Relaxed structures from a DFT study of these cases:
- an O vacancy with added 2 F near the interface of orthorhombic Hf0.5Zr0.5O2(100) on amorphous SiO2
- an O vacancy near the interface of orthorhombic Hf0.5Zr0.5O2(100) on amorphous SiO2

They can include metastable forms and reference structures, such as a clean host or a free molecule. Learned potentials proposed many of the starting structures, and made any amorphous part.

A periodic cell (F2Hf25O173Si37Zr25, charge +1, net moment 1 μB), relaxed in r2SCAN:
262
Lattice="11.3069 0 0 0.0483 11.343 0 0 0 25.8547" pbc="T T T"
O 11.17 10.274 0.025
O 6.718 1.065 0.134
O 2.856 6.008 0.147
O 4.928 7.655 0.22
O 9.293 1.871 0.268
O 0.323 6.772 0.304
O 7.249 8.838 0.252
O 4.866 4.112 0.388
O 2.429 10.919 0.366
Zr 2.415 1.838 0.938
Zr 9.1 4.113 0.92
Hf 1.078 4.963 0.912
Hf 3.541 9.296 1.039
Zr 11.282 8.603 1.17
Hf 5.906 2.771 1.334
Zr 4.63 5.838 1.271
Zr 6.82 10.697 1.253
Hf 10.455 0.606 1.421
Hf 8.22 7.395 1.385
O 8.787 10.733 1.731
O 4.246 1.592 1.769
O 10.904 3.685 1.813
O 6.581 6.192 1.843
O 1.848 8.442 1.87
O 7.68 3.319 2.41
O 2.018 3.414 2.426
O 5.312 10.089 2.395
O 0.925 1.091 2.461
O 9.903 7.925 2.547
O 8.886 5.606 2.573
O 4.15 7.921 2.649
O 6.483 1.022 2.722
O 3.207 5.588 2.655
O 11.031 10.232 2.676
O 0.693 6.123 2.932
O 5.281 4.017 2.996
O 7.476 8.662 2.966
O 2.999 10.726 3.029
O 9.779 1.616 3.101
Zr 4.593 0.513 3.603
Zr 0.255 2.855 3.596
Zr 7.046 5.117 3.628
Zr 2.409 7.329 3.599
Zr 9.257 9.697 3.703
Hf 5.636 8.592 3.945
Hf 7.943 1.812 3.995
Hf 3.42 4.079 4.002
Hf 10.294 6.303 3.998
Hf 1.246 10.888 3.97
O 3.469 1.984 4.448
O 10.319 4.237 4.506
O 5.808 6.528 4.46
O 1.235 8.797 4.493
O 8.075 11.099 4.511
O 0.495 1.291 5.05
O 5.05 10.338 5.02
O 7.29 3.555 5.052
O 2.742 5.816 5.118
O 9.563 8.095 5.052
O 1.662 3.565 5.221
O 8.455 5.833 5.214
O 6.159 1.297 5.301
O 3.934 8.084 5.259
O 10.699 10.389 5.263
O 4.676 4.251 5.708
O 0.162 6.52 5.721
O 6.949 8.809 5.672
O 2.447 11.084 5.724
O 9.152 2.009 5.754
Zr 2.291 1.81 6.27
Zr 9.108 4.085 6.272
Zr 4.564 6.346 6.265
Zr 0.067 8.64 6.254
Zr 6.843 10.89 6.268
Hf 10.364 0.633 6.603
Hf 5.872 2.877 6.623
Hf 1.359 5.143 6.645
Hf 8.114 7.436 6.579
Hf 3.629 9.679 6.599
O 6.422 6.236 7.115
O 1.917 8.524 7.114
O 4.129 1.753 7.16
O 10.937 3.972 7.172
O 8.683 10.818 7.156
O 5.383 10.23 7.636
O 0.818 1.151 7.663
O 7.636 3.431 7.724
O 3.143 5.651 7.687
O 9.885 7.977 7.651
O 8.787 5.693 7.842
O 11.066 10.235 7.829
O 6.516 1.159 7.926
O 1.984 3.399 7.914
O 4.253 7.978 7.877
O 7.504 8.54 8.338
O 9.75 1.727 8.416
O 5.272 3.945 8.41
O 0.745 6.279 8.36
O 3.024 10.811 8.374
Zr 4.714 0.638 8.902
Zr 0.165 2.88 8.936
Zr 6.953 5.227 8.9
Zr 2.47 7.481 8.873
Zr 9.248 9.759 8.879
Hf 10.189 6.457 9.173
Hf 1.184 10.908 9.208
Hf 7.912 1.931 9.313
Hf 3.459 4.041 9.269
Hf 5.695 8.672 9.266
O 5.657 6.572 9.702
O 1.204 8.846 9.671
O 8.016 11.179 9.82
O 3.498 1.964 9.913
O 10.389 4.399 9.859
O 2.742 5.822 10.214
O 9.563 8.188 10.245
O 5.103 10.444 10.216
O 0.569 1.292 10.284
O 7.305 3.704 10.418
O 8.424 5.968 10.413
O 10.67 10.499 10.379
O 6.122 1.467 10.586
O 1.65 3.563 10.556
O 3.849 8.177 10.606
O 9.179 2.195 11.029
O 11.315 6.612 11.009
O 6.87 8.853 10.975
O 4.612 4.261 11.075
O 2.31 10.922 11.177
Zr 0.04 8.772 11.437
Zr 9.071 4.266 11.504
Zr 4.463 6.378 11.472
Zr 2.275 1.654 11.561
Hf 1.261 5.256 11.584
Zr 6.588 10.928 11.58
Hf 8.201 7.564 11.85
Hf 10.224 0.66 11.898
O 8.559 10.826 11.952
Hf 5.973 3.026 12.084
O 6.391 6.314 12.182
O 1.704 8.32 12.335
Hf 3.281 9.488 12.316
O 10.99 4.019 12.486
F 0.653 1.353 12.818
O 2.74 5.967 12.799
O 9.867 8.186 12.897
O 3.618 1.17 12.965
O 8.829 5.797 12.997
O 10.947 10.336 12.994
O 6.209 1.193 13.105
O 5.101 10.389 13.079
O 7.541 3.78 13.208
O 2.032 3.437 13.305
O 4.599 7.619 13.269
F 9.467 1.283 13.565
O 4.734 3.483 13.604
Si 6.115 7.16 13.618
O 7.266 8.25 13.556
Si 4.87 0.523 13.791
Si 0.492 3.861 13.879
Si 10.301 9.274 14.047
Si 7.884 5.111 14.161
O 2.688 9.861 14.206
O 0.775 5.442 14.253
Si 3.358 3.549 14.383
Si 2.309 6.092 14.404
O 6.554 5.956 14.65
O 11.223 2.834 14.889
O 0.258 8.707 14.853
O 3.2 4.975 15.137
O 9.14 9.595 15.119
O 2.415 7.438 15.225
Si 1.821 8.961 15.212
O 4.82 0.688 15.41
O 2.963 2.416 15.468
O 8.801 4.962 15.483
O 0.372 0.337 15.944
Si 11.13 1.838 16.156
Si 4.164 1.84 16.391
O 9.568 1.709 16.526
O 9.519 7.359 16.464
O 5.132 3.142 16.572
Si 9.178 8.95 16.628
O 1.734 9.587 16.718
Si 9.444 5.769 16.759
O 10.849 5.028 17.097
Si 0.498 10.554 17.139
O 0.623 2.65 17.312
O 7.551 3.081 17.392
O 7.754 9.133 17.419
O 10.402 9.736 17.364
Si 6.086 3.563 17.813
O 3.692 1.398 17.878
Si 8.783 2.174 17.852
Si 11.152 3.803 18.144
O 8.642 5.558 18.124
O 6.11 5.138 18.213
O 0.706 0.062 18.493
O 8.24 0.87 18.616
O 9.812 3.079 18.732
Si 7.074 8.906 18.903
Si 7.361 5.805 19.046
O 5.599 2.693 19.084
O 5.461 9.035 19.185
O 7.343 7.38 19.319
Si 4.261 1.829 19.363
O 0.749 4.309 19.351
O 1.319 6.89 19.681
O 7.783 9.962 19.898
Si 8.477 0.046 19.981
O 0.618 9.374 19.978
Si 0.318 10.944 19.983
O 4.673 0.495 20.146
O 10.075 11.169 20.253
O 3.314 2.665 20.396
Si 1.205 5.433 20.383
O 3.105 8.72 20.449
O 7.516 5.065 20.467
Si 1.566 8.234 20.555
Si 4.711 8.776 20.622
O 2.666 5.112 20.96
O 1.055 0.42 21.113
O 7.936 0.94 21.188
O 5.115 4.359 21.202
Si 3.603 3.908 21.436
O 5.218 7.419 21.351
O 0.192 5.525 21.648
Si 4.699 0.136 21.731
Si 6.608 4.615 21.724
O 5.109 9.916 21.71
O 1.029 7.966 22.069
O 7.232 3.259 22.311
O 3.284 0.374 22.415
Si 7.238 1.659 22.417
O 5.748 1.055 22.546
Si 1.712 0.636 22.556
Si 0.437 6.637 22.808
O 6.506 5.759 22.87
Si 5.472 7.008 22.899
O 3.414 3.663 23.035
O 1.422 2.124 23.133
O 4.086 6.678 23.652
O 10.384 6.773 23.665
O 6.175 8.213 23.747
O 1.207 10.92 23.664
O 8.1 1.359 23.764
O 1.601 6.229 23.838
Si 2.526 2.844 24.117
Si 2.815 6.948 24.649
O 3.317 1.73 24.967
O 2.645 8.477 25.153
Si 5.871 8.677 25.244
Si 1.123 11.102 25.249
Si 7.923 1.89 25.255
Si 10.176 6.442 25.251
O 1.869 3.582 25.465
O 10.672 4.789 25.498
O 7.432 3.396 25.613
O 5.197 10.104 25.621
O 0.583 1.228 25.779
O 8.629 5.896 25.805
O 9.67 7.987 25.845

A periodic cell (F2Hf25O173Si37Zr25, charge +1, net moment 1 μB), relaxed in r2SCAN:
262
Lattice="11.3069 0 0 0.0483 11.343 0 0 0 25.8547" pbc="T T T"
O 11.163 10.278 0.023
O 6.71 1.073 0.137
O 2.851 6.011 0.141
O 4.926 7.66 0.222
O 9.288 1.878 0.27
O 0.322 6.777 0.296
O 7.247 8.844 0.252
O 4.862 4.119 0.384
O 2.422 10.92 0.362
Zr 2.407 1.842 0.939
Zr 9.095 4.118 0.921
Hf 1.075 4.969 0.909
Hf 3.538 9.299 1.031
Zr 11.277 8.607 1.166
Hf 5.901 2.779 1.332
Zr 4.625 5.842 1.27
Zr 6.816 10.703 1.25
Hf 10.451 0.612 1.419
Hf 8.216 7.401 1.383
O 8.782 10.74 1.728
O 4.239 1.604 1.769
O 10.899 3.696 1.814
O 6.576 6.2 1.842
O 1.845 8.449 1.863
O 7.673 3.329 2.409
O 2.013 3.423 2.428
O 5.308 10.099 2.394
O 0.919 1.101 2.456
O 9.897 7.934 2.543
O 8.878 5.615 2.578
O 6.477 1.033 2.719
O 3.198 5.598 2.651
O 4.144 7.932 2.651
O 11.029 10.239 2.672
O 0.686 6.139 2.929
O 5.275 4.033 2.993
O 7.47 8.669 2.964
O 2.997 10.741 3.027
O 9.774 1.626 3.097
Zr 4.59 0.524 3.6
Zr 0.249 2.867 3.598
Zr 7.039 5.129 3.628
Zr 2.401 7.339 3.598
Zr 9.251 9.707 3.698
Hf 5.631 8.602 3.944
Hf 7.939 1.824 3.992
Hf 3.415 4.094 4.002
Hf 10.289 6.315 3.999
Hf 1.244 10.898 3.967
O 3.474 2 4.45
O 10.319 4.252 4.513
O 5.809 6.541 4.465
O 1.233 8.81 4.492
O 8.068 11.111 4.502
O 0.496 1.3 5.037
O 7.287 3.569 5.05
O 9.553 8.105 5.047
O 5.047 10.351 5.022
O 2.739 5.83 5.115
O 1.659 3.578 5.225
O 8.45 5.844 5.228
O 10.696 10.398 5.249
O 6.151 1.314 5.3
O 3.934 8.097 5.266
O 9.152 2.029 5.746
O 4.675 4.267 5.71
O 0.164 6.539 5.715
O 6.939 8.822 5.674
O 2.455 11.098 5.725
Zr 0.058 8.653 6.249
Zr 2.305 1.824 6.266
Zr 9.095 4.101 6.28
Zr 4.56 6.36 6.272
Zr 6.833 10.906 6.263
Hf 10.363 0.644 6.582
Hf 5.873 2.896 6.626
Hf 1.355 5.162 6.646
Hf 8.094 7.446 6.584
Hf 3.639 9.693 6.604
O 6.415 6.246 7.129
O 1.91 8.571 7.119
O 8.669 10.844 7.133
O 4.13 1.787 7.19
O 10.926 4.002 7.19
O 0.822 1.161 7.63
O 9.861 7.998 7.639
O 7.636 3.45 7.723
O 3.139 5.66 7.678
O 5.387 10.255 7.659
O 11.034 10.247 7.812
O 6.531 1.178 7.918
O 1.983 3.41 7.917
O 8.778 5.709 7.878
O 4.237 7.998 7.89
O 0.737 6.319 8.342
O 7.473 8.562 8.349
O 9.762 1.752 8.394
O 5.286 3.958 8.421
O 3.055 10.833 8.384
Zr 4.759 0.649 8.929
Zr 0.164 2.901 8.916
Zr 6.939 5.265 8.936
Zr 2.458 7.487 8.871
Zr 9.183 9.783 8.865
Hf 1.201 10.891 9.135
Hf 10.165 6.544 9.183
Hf 7.916 1.936 9.3
Hf 3.481 4.032 9.276
Hf 5.662 8.694 9.321
O 5.619 6.584 9.722
O 1.196 8.854 9.651
O 8.129 11.233 9.902
O 3.541 1.954 9.979
O 10.549 4.512 9.955
O 0.578 1.273 10.207
O 2.744 5.809 10.191
O 9.528 8.249 10.261
O 5.152 10.514 10.297
O 10.666 10.483 10.34
O 7.366 3.726 10.418
O 8.443 6.028 10.448
O 1.664 3.498 10.529
O 6.189 1.511 10.564
O 3.84 8.215 10.662
O 9.364 2.314 10.952
O 0.038 6.727 10.962
O 6.784 8.803 10.998
O 4.625 4.272 11.073
O 2.205 10.932 11.11
Hf 1.149 5.218 11.43
Zr 0.058 8.782 11.447
Zr 2.25 1.631 11.549
Zr 9.078 4.362 11.518
Zr 4.407 6.375 11.513
Zr 6.755 10.957 11.634
Hf 10.258 0.6 11.655
Hf 8.167 7.657 11.98
Hf 6.007 3.016 12.065
O 6.365 6.236 12.189
Hf 3.288 9.641 12.298
O 8.43 0.904 12.419
O 1.719 8.472 12.359
F 8.372 9.896 12.365
O 10.999 4.178 12.578
F 0.457 1.462 12.694
O 2.459 5.974 12.779
O 3.437 0.832 12.981
O 8.797 5.803 13.036
O 9.991 8.102 12.966
O 10.778 10.445 12.978
O 6.023 1.183 13.06
O 5.198 10.284 13.105
O 7.622 3.702 13.206
O 1.998 3.371 13.342
O 4.538 7.356 13.393
O 4.652 3.314 13.508
Si 6.071 6.944 13.687
O 7.202 8.057 13.72
Si 4.792 0.401 13.797
Si 0.491 3.851 13.955
Si 10.284 9.302 14.046
Si 7.923 5.021 14.192
O 2.797 9.838 14.255
Si 3.346 3.532 14.368
Si 2.262 6.06 14.437
O 0.806 5.289 14.634
O 6.526 5.719 14.683
O 11.099 2.714 14.79
O 0.293 8.882 14.848
O 3.346 5.011 15.015
O 9.12 9.575 15.129
O 2.341 7.417 15.248
Si 1.864 8.975 15.231
O 4.763 0.643 15.41
O 2.954 2.443 15.497
O 8.87 4.912 15.495
O 0.372 0.319 15.937
Si 11.111 1.813 16.136
Si 4.152 1.816 16.39
O 9.555 1.656 16.533
O 9.534 7.342 16.461
O 5.162 3.088 16.56
Si 9.181 8.928 16.634
O 1.768 9.592 16.747
Si 9.463 5.757 16.775
Si 0.504 10.538 17.136
O 0.616 2.673 17.242
O 10.861 5.05 17.176
O 7.566 3.054 17.417
O 7.763 9.108 17.436
O 10.409 9.715 17.363
Si 6.09 3.526 17.815
O 3.675 1.39 17.882
Si 8.791 2.136 17.869
O 8.616 5.542 18.11
Si 11.167 3.783 18.153
O 6.096 5.101 18.217
O 0.674 0.075 18.484
O 8.252 0.835 18.637
O 9.838 3.034 18.733
Si 7.07 8.881 18.912
Si 7.345 5.779 19.044
O 5.597 2.659 19.085
O 5.458 9.019 19.188
O 7.324 7.351 19.324
Si 4.251 1.809 19.365
O 0.778 4.244 19.37
O 1.303 6.853 19.669
O 0.652 9.362 19.932
O 7.777 9.93 19.917
Si 8.483 0.007 20.002
Si 0.321 10.926 19.974
O 4.653 0.47 20.146
O 10.078 11.113 20.276
O 3.313 2.652 20.403
Si 1.209 5.4 20.383
O 3.107 8.665 20.448
O 7.516 5.04 20.465
Si 1.561 8.204 20.532
Si 4.709 8.75 20.624
O 2.675 5.106 20.963
O 1.058 0.403 21.106
O 7.95 0.91 21.204
O 5.119 4.34 21.204
Si 3.606 3.897 21.439
O 5.233 7.4 21.355
O 0.196 5.497 21.649
Si 4.689 0.116 21.731
Si 6.611 4.596 21.726
O 5.091 9.894 21.714
O 0.997 7.956 22.04
O 7.234 3.237 22.31
O 3.279 0.364 22.424
Si 7.238 1.637 22.42
O 5.747 1.032 22.539
Si 1.708 0.628 22.551
Si 0.428 6.627 22.796
O 6.511 5.738 22.874
Si 5.482 6.992 22.903
O 3.412 3.657 23.037
O 1.419 2.118 23.126
O 4.093 6.67 23.655
O 10.379 6.764 23.658
O 1.196 10.918 23.662
O 8.094 1.346 23.772
O 1.601 6.24 23.825
O 6.184 8.198 23.751
Si 2.519 2.839 24.116
Si 2.816 6.948 24.642
O 3.309 1.728 24.969
O 2.65 8.479 25.144
Si 10.173 6.443 25.247
Si 5.871 8.677 25.241
Si 1.116 11.104 25.246
Si 7.917 1.894 25.257
O 1.862 3.583 25.462
O 10.668 4.792 25.497
O 7.428 3.401 25.61
O 5.197 10.106 25.614
O 0.576 1.232 25.775
O 8.625 5.899 25.806
O 9.667 7.989 25.839

A periodic cell (F2Hf25O173Si37Zr25), relaxed in r2SCAN:
262
Lattice="11.3069 0 0 0.0483 11.343 0 0 0 25.8547" pbc="T T T"
O 11.171 10.278 0.015
O 6.716 1.076 0.121
O 2.856 6.015 0.154
O 4.924 7.663 0.225
O 7.247 8.847 0.245
O 9.295 1.883 0.257
O 0.324 6.783 0.301
O 4.873 4.132 0.367
O 2.429 10.928 0.356
Zr 2.408 1.847 0.937
Zr 9.097 4.125 0.918
Hf 1.077 4.974 0.916
Hf 3.543 9.317 1.057
Zr 11.283 8.613 1.171
Zr 6.822 10.71 1.246
Hf 5.901 2.788 1.322
Zr 4.632 5.844 1.282
Hf 10.453 0.617 1.413
Hf 8.22 7.408 1.386
O 8.787 10.743 1.714
O 4.245 1.607 1.751
O 10.901 3.694 1.798
O 6.583 6.209 1.836
O 1.848 8.454 1.864
O 0.926 1.1 2.435
O 7.675 3.334 2.394
O 2.014 3.428 2.411
O 5.315 10.095 2.383
O 9.904 7.937 2.544
O 8.885 5.621 2.567
O 6.479 1.036 2.703
O 3.199 5.6 2.654
O 4.144 7.935 2.656
O 11.027 10.245 2.666
O 0.689 6.134 2.921
O 5.276 4.043 2.972
O 7.477 8.674 2.958
O 3.004 10.735 2.996
O 9.774 1.631 3.08
Zr 4.597 0.526 3.597
Zr 0.251 2.869 3.593
Zr 7.048 5.135 3.631
Zr 2.406 7.34 3.61
Zr 9.257 9.708 3.705
Hf 5.64 8.603 3.949
Hf 7.939 1.829 3.985
Hf 3.418 4.095 4.003
Hf 10.295 6.316 4.002
Hf 1.252 10.895 3.957
O 3.475 2.001 4.421
O 10.318 4.253 4.489
O 5.809 6.541 4.452
O 1.237 8.809 4.487
O 8.076 11.118 4.488
O 0.495 1.296 5
O 7.285 3.572 5.034
O 9.561 8.111 5.05
O 5.05 10.351 5.005
O 2.739 5.831 5.113
O 1.662 3.577 5.21
O 8.457 5.849 5.216
O 10.71 10.396 5.249
O 6.156 1.314 5.277
O 3.939 8.094 5.266
O 9.151 2.033 5.729
O 4.675 4.27 5.694
O 0.169 6.54 5.71
O 6.951 8.824 5.662
O 2.464 11.098 5.691
Zr 2.294 1.82 6.261
Zr 9.101 4.103 6.278
Zr 4.563 6.357 6.277
Zr 0.054 8.657 6.266
Zr 6.841 10.911 6.266
Hf 10.351 0.644 6.576
Hf 5.87 2.888 6.622
Hf 1.356 5.157 6.647
Hf 8.114 7.459 6.595
Hf 3.631 9.699 6.602
O 10.936 3.997 7.149
O 6.421 6.259 7.114
O 1.908 8.562 7.118
O 8.68 10.829 7.115
O 4.123 1.776 7.155
O 0.804 1.16 7.569
O 5.386 10.245 7.621
O 7.632 3.449 7.703
O 3.137 5.672 7.678
O 9.886 7.988 7.65
O 11.033 10.259 7.832
O 6.503 1.191 7.892
O 1.989 3.409 7.905
O 8.784 5.708 7.852
O 4.241 7.999 7.885
O 7.5 8.56 8.336
O 9.757 1.744 8.393
O 5.27 3.97 8.397
O 0.74 6.294 8.351
O 3.026 10.845 8.355
Zr 4.732 0.65 8.921
Zr 0.173 2.881 8.918
Zr 6.955 5.237 8.91
Zr 2.461 7.492 8.879
Zr 9.213 9.83 8.917
Hf 10.181 6.5 9.183
Hf 1.179 10.903 9.169
Hf 7.921 1.899 9.307
Hf 3.465 4.034 9.281
Hf 5.694 8.685 9.274
O 5.656 6.585 9.704
O 1.179 8.848 9.663
O 8.009 11.216 9.775
O 3.545 1.99 9.948
O 10.42 4.414 9.88
O 0.737 1.312 10.097
O 2.746 5.831 10.204
O 5.108 10.447 10.202
O 9.558 8.236 10.254
O 7.329 3.712 10.4
O 8.441 5.986 10.423
O 10.649 10.572 10.434
O 6.146 1.481 10.569
O 1.654 3.574 10.552
O 3.845 8.187 10.621
O 11.32 6.656 10.991
O 6.873 8.839 10.98
O 9.173 2.167 11.058
O 4.628 4.286 11.064
O 2.281 10.899 11.159
Zr 0.047 8.828 11.443
Zr 2.223 1.63 11.544
Zr 9.085 4.258 11.498
Hf 1.232 5.265 11.545
Zr 4.456 6.383 11.479
Zr 6.673 10.916 11.59
Hf 8.206 7.576 11.878
Hf 9.912 0.545 12.109
Hf 5.984 3.024 12.051
O 6.394 6.285 12.178
O 1.706 8.346 12.335
Hf 3.277 9.523 12.305
O 8.434 10.693 12.352
O 10.992 4.08 12.522
F 0.491 1.411 12.638
O 2.684 5.962 12.793
O 9.901 8.171 12.906
O 3.538 1.08 12.981
O 8.831 5.782 13.001
O 6.157 1.206 13.074
O 10.989 10.339 13.073
O 5.117 10.361 13.068
O 7.556 3.751 13.198
O 2.023 3.41 13.308
O 4.598 7.545 13.304
O 4.714 3.426 13.561
Si 6.117 7.091 13.631
O 7.272 8.176 13.601
F 9.397 1.437 13.731
Si 4.845 0.496 13.762
Si 0.504 3.86 13.9
Si 10.319 9.241 14.072
Si 7.898 5.072 14.157
O 2.702 9.84 14.222
Si 3.357 3.524 14.361
O 0.793 5.405 14.373
Si 2.32 6.071 14.415
O 6.552 5.878 14.656
O 11.264 2.803 14.899
O 0.27 8.664 14.888
O 3.26 4.963 15.103
O 9.16 9.555 15.149
O 2.44 7.413 15.245
Si 1.84 8.931 15.219
O 4.818 0.671 15.39
O 2.968 2.416 15.476
O 8.82 4.936 15.483
O 0.383 0.311 15.955
Si 11.148 1.815 16.163
Si 4.176 1.822 16.372
O 9.588 1.685 16.546
O 9.54 7.327 16.497
O 5.155 3.117 16.564
Si 9.203 8.917 16.651
O 1.755 9.562 16.73
Si 9.454 5.735 16.765
O 10.852 4.99 17.121
Si 0.518 10.526 17.145
O 0.632 2.618 17.336
O 7.569 3.066 17.399
O 7.778 9.108 17.443
O 10.423 9.709 17.391
Si 6.098 3.544 17.806
O 3.708 1.385 17.867
Si 8.791 2.149 17.861
O 8.645 5.529 18.13
Si 11.156 3.767 18.163
O 6.116 5.118 18.215
O 0.731 0.038 18.498
O 8.228 0.846 18.617
O 9.816 3.042 18.757
Si 7.086 8.883 18.917
Si 7.367 5.783 19.049
O 5.61 2.678 19.081
O 5.472 9.016 19.19
O 7.348 7.356 19.334
Si 4.269 1.817 19.35
O 0.745 4.281 19.374
O 1.304 6.873 19.682
O 7.786 9.942 19.918
Si 8.477 0.029 19.983
O 0.616 9.363 19.996
Si 0.323 10.934 19.983
O 4.676 0.484 20.14
O 10.078 11.16 20.241
O 3.322 2.658 20.383
Si 1.201 5.419 20.39
O 3.107 8.695 20.431
O 7.522 5.046 20.473
Si 1.567 8.217 20.554
Si 4.711 8.759 20.621
O 2.67 5.107 20.952
O 1.049 0.422 21.111
O 7.945 0.931 21.189
O 5.116 4.355 21.193
Si 3.605 3.9 21.427
O 5.218 7.407 21.357
Si 4.695 0.127 21.725
Si 6.605 4.606 21.727
O 0.198 5.513 21.662
O 5.093 9.904 21.708
O 1.045 7.952 22.071
O 7.221 3.246 22.312
O 3.281 0.379 22.404
Si 7.24 1.646 22.417
O 5.753 1.033 22.541
Si 1.71 0.642 22.552
Si 0.445 6.631 22.817
O 6.503 5.749 22.872
Si 5.471 7 22.908
O 3.415 3.657 23.024
O 1.42 2.131 23.121
O 4.085 6.673 23.657
O 10.388 6.784 23.663
O 1.208 10.923 23.656
O 8.105 1.354 23.761
O 1.607 6.225 23.848
O 6.173 8.208 23.751
Si 2.523 2.848 24.114
Si 2.817 6.955 24.66
O 3.312 1.731 24.956
O 2.648 8.485 25.149
Si 7.924 1.9 25.249
Si 5.865 8.681 25.247
Si 1.123 11.107 25.243
Si 10.176 6.453 25.252
O 1.868 3.591 25.456
O 10.672 4.802 25.49
O 7.435 3.407 25.595
O 5.194 10.112 25.612
O 0.579 1.236 25.76
O 8.628 5.908 25.799
O 9.67 7.998 25.841
